Relaxed structures: Pm-3m MgPd(110) on R3c BiAlO3(11-20)

3 cells of MgPd(110) on 1 of BiAlO3(11-20), with [1-11] along [1-10-1]; the film is strained by −0.7% and −1.7% in the plane and +1.0% along its normal. The learned potential PET-MAD placed the film on the substrate, for up to three pairs of terminations. DFT then relaxed up to 6 Å on each side of the interface, with the rest of the substrate held and the rest of the film rigid, and the same atoms of each slab alone.

The interface (14 Al, 14 Bi, 18 Mg, 42 O and 18 Pd atoms), relaxed in r2SCAN+rVV10:
106
Lattice="5.3878 0 0 0.0728 7.5934 0 0 0 44.8" pbc="T T F"
O 2.088 2.393 6.575
O 1.519 5.845 6.756
O 3.318 0.109 7.43
Bi 0.89 3.89 7.364
Bi 0.171 0.002 7.813
Al 3.016 1.836 7.96
Al 2.897 6.042 8.01
O 2.832 4.226 8.276
O 4.528 1.928 8.954
O 4.516 6.167 9.078
O 1.822 1.906 9.329
O 1.698 6.447 9.284
O 0.555 4.067 10.272
Al 0.255 2.152 10.445
Al 0.34 5.932 10.528
Bi 2.764 3.925 10.577
Bi 2.682 0.223 10.713
O 0.401 0.295 10.88
O 4.4 2.397 11.82
O 1.914 5.855 11.768
O 1.726 2.326 11.92
O 4.619 5.865 12.047
O 3.153 0.262 13.021
Bi 0.063 0.044 13.235
Al 3.023 2.116 13.235
Bi 0.099 3.841 13.235
Al 3.06 5.913 13.235
O 3.189 4.058 13.449
O 4.582 2.068 14.424
O 1.712 6.168 14.508
O 4.406 6.168 14.638
O 1.888 2.068 14.722
O 0.495 4.058 15.697
Bi 2.757 0.044 15.911
Al 0.329 2.116 15.911
Bi 2.793 3.841 15.911
Al 0.366 5.913 15.911
O 0.459 0.262 16.125
O 1.925 5.865 17.1
O 4.37 2.372 17.184
O 1.676 2.372 17.314
O 4.619 5.865 17.398
O 3.153 0.262 18.373
Bi 0.063 0.044 18.587
Al 3.023 2.116 18.587
Bi 0.099 3.841 18.587
Al 3.06 5.913 18.587
O 3.189 4.058 18.8
O 4.546 2.143 19.782
O 4.481 6.042 19.917
O 1.856 2.226 20.047
O 1.818 5.922 19.962
O 0.47 0.26 21.027
Bi 2.688 4.052 21.057
Bi 2.716 0.181 21.247
Al 0.286 2.107 21.28
O 0.491 4.052 21.325
Al 0.276 6.002 21.367
O 1.761 1.732 22.63
O 1.771 6.253 22.608
O 4.427 1.889 22.66
O 4.416 6.327 22.702
O 2.953 4.024 23.701
Al 3.072 5.743 23.704
Al 2.871 2.31 23.94
Bi 0.184 0.585 23.97
Bi 0.093 4.203 24.986
O 3.817 1.322 25.094
O 1.337 2.3 25.093
O 3.306 6.197 25.37
Mg 3.935 0.001 26.573
Mg 2.786 5.049 26.893
Mg 1.213 2.374 27.071
Pd 3.927 2.68 27.201
Pd 1.354 7.38 27.316
Pd 0.136 4.978 27.465
Pd 0.055 1.126 29.343
Mg 2.787 1.131 29.306
Pd 2 3.686 29.376
Pd 3.805 6.241 29.352
Mg 4.656 3.65 29.483
Mg 1.135 6.206 29.544
Mg 1.066 2.374 31.586
Pd 3.75 2.37 31.643
Mg 2.916 4.927 31.621
Mg 4.711 7.46 31.617
Pd 0.218 4.911 31.677
Pd 2.036 7.472 31.677
Pd 0.189 1.108 33.88
Mg 2.882 1.108 33.88
Pd 2.009 3.639 33.88
Mg 4.703 3.639 33.88
Mg 1.135 6.171 33.88
Pd 3.829 6.171 33.88
Mg 1.098 2.375 36.081
Pd 3.793 2.375 36.116
Pd 0.225 4.907 36.116
Mg 2.918 4.907 36.081
Pd 2.045 7.438 36.116
Mg 4.738 7.438 36.081
Pd 0.184 1.116 38.193
Pd 2.004 3.647 38.193
Pd 3.824 6.178 38.193
Mg 2.878 1.118 38.443
Mg 4.698 3.649 38.443
Mg 1.13 6.18 38.443

The strained slab of Pm-3m MgPd(110) alone (18 Mg and 18 Pd atoms), relaxed in r2SCAN+rVV10:
36
Lattice="5.3878 0 0 0.0728 7.5934 0 0 0 25.6" pbc="T T F"
Mg 1.041 2.243 7.018
Mg 2.861 4.774 7.018
Mg 4.681 7.305 7.018
Pd 3.735 2.243 7.356
Pd 0.167 4.774 7.356
Pd 1.988 7.305 7.356
Pd 0.132 0.976 9.392
Pd 1.952 3.507 9.392
Pd 3.773 6.038 9.392
Mg 2.826 0.976 9.467
Mg 4.646 3.507 9.467
Mg 1.079 6.038 9.467
Mg 1.043 2.241 11.646
Mg 2.863 4.772 11.646
Mg 4.683 7.303 11.646
Pd 3.737 2.241 11.699
Pd 0.169 4.772 11.699
Pd 1.989 7.303 11.699
Pd 0.133 0.974 13.912
Mg 2.827 0.974 13.912
Pd 1.953 3.505 13.912
Mg 4.647 3.505 13.912
Mg 1.08 6.037 13.912
Pd 3.774 6.037 13.912
Mg 1.042 2.241 16.113
Pd 3.737 2.241 16.148
Pd 0.17 4.772 16.148
Mg 2.863 4.772 16.113
Pd 1.99 7.304 16.148
Mg 4.683 7.303 16.113
Pd 0.129 0.982 18.225
Pd 1.949 3.513 18.225
Pd 3.769 6.044 18.225
Mg 2.822 0.984 18.475
Mg 4.643 3.515 18.475
Mg 1.075 6.046 18.475

The interface (14 Al, 14 Bi, 18 Mg, 42 O and 18 Pd atoms), relaxed in r2SCAN+rVV10:
106
Lattice="5.3878 0 0 0.0728 7.5934 0 0 0 44.8" pbc="T T F"
O 4.513 5.861 6.708
O 1.227 2.212 6.863
Bi 5.332 0.047 7.609
O 3.182 0.384 7.579
Bi 0.197 3.829 7.827
Al 2.711 2.104 7.902
O 3.005 3.985 7.923
Al 3.206 5.832 7.948
O 4.566 2.132 8.942
O 1.723 6.189 8.988
O 4.385 6.183 9.306
O 1.884 2.035 9.489
O 0.515 4.073 10.255
Bi 2.764 0.033 10.502
Al 0.294 2.102 10.493
Al 0.363 5.932 10.504
Bi 2.787 3.825 10.573
O 0.445 0.254 10.751
O 1.926 5.852 11.682
O 4.35 2.374 11.771
O 1.647 2.416 11.969
O 4.619 5.865 12.008
O 3.153 0.262 12.983
Bi 0.063 0.044 13.197
Al 3.023 2.116 13.197
Bi 0.099 3.841 13.197
Al 3.06 5.913 13.197
O 3.189 4.058 13.41
O 4.582 2.068 14.385
O 1.712 6.168 14.47
O 4.406 6.168 14.599
O 1.888 2.068 14.684
O 0.495 4.058 15.658
Bi 2.757 0.044 15.872
Al 0.329 2.116 15.872
Bi 2.793 3.841 15.872
Al 0.366 5.913 15.872
O 0.459 0.262 16.086
O 4.37 2.372 17.145
O 1.925 5.865 17.061
O 1.676 2.372 17.275
O 4.619 5.865 17.359
O 3.153 0.262 18.334
Bi 0.063 0.044 18.548
Al 3.023 2.116 18.548
Bi 0.099 3.841 18.548
Al 3.06 5.913 18.548
O 3.189 4.058 18.762
O 1.679 6.17 19.731
O 4.554 2.097 19.761
O 1.845 2.083 19.999
O 4.375 6.142 19.976
Bi 2.692 0.116 21.073
O 0.482 4.07 21.128
Bi 2.759 3.834 21.227
Al 0.347 5.974 21.246
O 0.482 0.243 21.27
Al 0.294 2.068 21.287
O 1.987 5.901 22.214
O 1.714 2.243 22.626
O 4.44 2.156 22.593
O 4.69 5.948 22.893
Al 2.972 5.896 23.701
Al 3.107 2.117 23.753
O 3.207 4.074 23.774
Bi 0.057 4.101 23.955
O 2.859 0.181 24.063
Bi 0.466 0.115 24.366
O 1.523 5.786 24.801
O 3.637 2.16 25.464
Mg 3.153 0.397 26.23
Mg 1.466 5.464 26.724
Mg 4.822 2.902 26.809
Pd 4.189 5.544 26.898
Pd 0.476 0.407 27.036
Pd 2.075 2.922 26.963
Pd 0.52 4.152 29.027
Pd 2.397 6.738 28.994
Mg 1.421 1.649 29.134
Pd 4.084 1.603 29.1
Mg 3.209 4.175 29.053
Mg 5.063 6.676 29.112
Mg 3.212 0.335 31.305
Pd 0.526 0.353 31.332
Pd 2.349 2.885 31.34
Mg 5.037 2.884 31.285
Mg 1.485 5.419 31.26
Pd 4.177 5.396 31.306
Mg 1.458 1.601 33.545
Pd 4.151 1.601 33.545
Pd 0.584 4.132 33.545
Mg 3.278 4.132 33.545
Pd 2.404 6.663 33.545
Mg 5.098 6.663 33.545
Mg 3.24 0.336 35.746
Mg 5.061 2.868 35.746
Mg 1.493 5.399 35.746
Pd 0.548 0.337 35.78
Pd 2.368 2.868 35.78
Pd 4.188 5.399 35.78
Pd 4.147 1.608 37.858
Pd 0.579 4.139 37.858
Pd 2.4 6.671 37.858
Mg 1.453 1.61 38.108
Mg 3.273 4.141 38.108
Mg 5.093 6.672 38.108

The interface (14 Al, 14 Bi, 18 Mg, 42 O and 18 Pd atoms), relaxed in r2SCAN+rVV10:
106
Lattice="5.3878 0 0 0.0728 7.5934 0 0 0 44.8" pbc="T T F"
O 4.176 2.322 6.6
O 4.414 5.783 6.764
Bi 5.238 3.905 7.497
Bi 5.234 0.099 7.675
O 3.051 0.223 7.663
Al 3.12 2.039 8.062
Al 3.126 5.962 8.102
O 3.176 4.07 8.208
O 4.565 1.868 9.142
O 1.669 6.189 9.12
O 1.837 2.037 9.317
O 4.433 6.305 9.327
O 0.485 4.061 10.329
Al 0.309 2.127 10.538
Al 0.368 5.93 10.543
Bi 2.72 0.138 10.631
Bi 2.724 3.9 10.627
O 0.496 0.266 10.875
O 1.932 5.84 11.75
O 1.702 2.361 11.947
O 4.388 2.368 11.861
O 4.619 5.865 12.057
O 3.153 0.262 13.031
Bi 0.063 0.044 13.245
Al 3.023 2.116 13.245
Bi 0.099 3.841 13.245
Al 3.06 5.913 13.245
O 3.189 4.058 13.459
O 4.582 2.068 14.434
O 1.712 6.168 14.518
O 4.406 6.168 14.648
O 1.888 2.068 14.732
O 0.495 4.058 15.707
Bi 2.757 0.044 15.921
Al 0.329 2.116 15.921
Bi 2.793 3.841 15.921
Al 0.366 5.913 15.921
O 0.459 0.262 16.135
O 1.925 5.865 17.11
O 4.37 2.372 17.194
O 1.676 2.372 17.324
O 4.619 5.865 17.408
O 3.153 0.262 18.383
Bi 0.063 0.044 18.597
Al 3.023 2.116 18.597
Bi 0.099 3.841 18.597
Al 3.06 5.913 18.597
O 3.189 4.058 18.811
O 4.56 2.026 19.798
O 4.472 6.18 19.927
O 1.806 6.105 19.999
O 1.878 2.045 20.071
O 0.436 4.056 20.967
Bi 2.692 0.242 21.129
Bi 2.767 3.96 21.232
Al 0.233 2.121 21.347
Al 0.274 5.939 21.327
O 0.501 0.245 21.464
O 4.274 2.439 22.618
O 1.592 2.503 22.645
O 4.394 5.636 22.623
O 1.688 5.491 22.788
O 2.737 0.272 23.496
Al 3.133 6.143 23.709
Al 3.049 2.027 23.908
Bi 0.454 3.964 23.94
Bi 0.501 0.327 24.744
O 2.473 3.537 24.76
O 3.976 1.481 25.432
O 3.376 5.977 25.419
Mg 2.315 4.689 26.407
Mg 3.533 7.46 26.648
Mg 4.987 2.293 26.923
Pd 5.036 4.899 26.924
Pd 2.191 2.176 27.124
Pd 0.906 7.296 27.271
Pd 0.782 3.611 29.129
Mg 3.461 3.583 29.113
Pd 4.227 0.989 29.208
Pd 2.557 6.092 29.193
Mg 1.565 1.055 29.319
Mg 5.206 6.074 29.272
Mg 5.193 2.324 31.394
Mg 1.631 4.835 31.408
Mg 3.419 7.353 31.442
Pd 2.51 2.328 31.454
Pd 4.317 4.817 31.456
Pd 0.723 7.367 31.479
Mg 1.572 1.047 33.681
Pd 4.266 1.047 33.681
Pd 0.699 3.578 33.681
Mg 3.392 3.578 33.681
Pd 2.519 6.109 33.681
Mg 5.213 6.109 33.681
Pd 2.482 2.314 35.917
Mg 5.175 2.314 35.882
Mg 1.608 4.845 35.882
Pd 4.303 4.845 35.917
Pd 0.735 7.376 35.917
Mg 3.428 7.376 35.882
Pd 4.262 1.054 37.994
Pd 0.694 3.586 37.994
Pd 2.514 6.117 37.994
Mg 1.568 1.056 38.244
Mg 3.388 3.587 38.244
Mg 5.208 6.118 38.244
